Relaxed surfaces of GeS2 (P42/nmc)

Miller indices refer to the conventional cell with roughly a = 3.5 Å, c = 11.4 Å. A slab's termination, or an adsorbate's site, needn't be the most stable one. Unless it was free, the lattice is the bulk crystal's, which may come from another functional.

A (001) slab (4 Ge and 8 S atoms), relaxed in r2SCAN+rVV10 with the first 6 atoms held:
12
Lattice="3.4541 0 0 0 3.4541 0 0 0 32.8542" pbc="T T F"
S 2.591 2.591 12.335
Ge 0.864 2.591 13.735
S 0.864 0.864 15.135
S 2.591 2.591 17.719
Ge 2.591 0.864 19.119
S 0.864 0.864 20.52
S 2.591 2.591 6.859
Ge 2.591 0.864 8.27
S 0.864 0.864 9.682
S 2.591 2.591 23.172
Ge 0.864 2.591 24.585
S 0.864 0.864 25.995
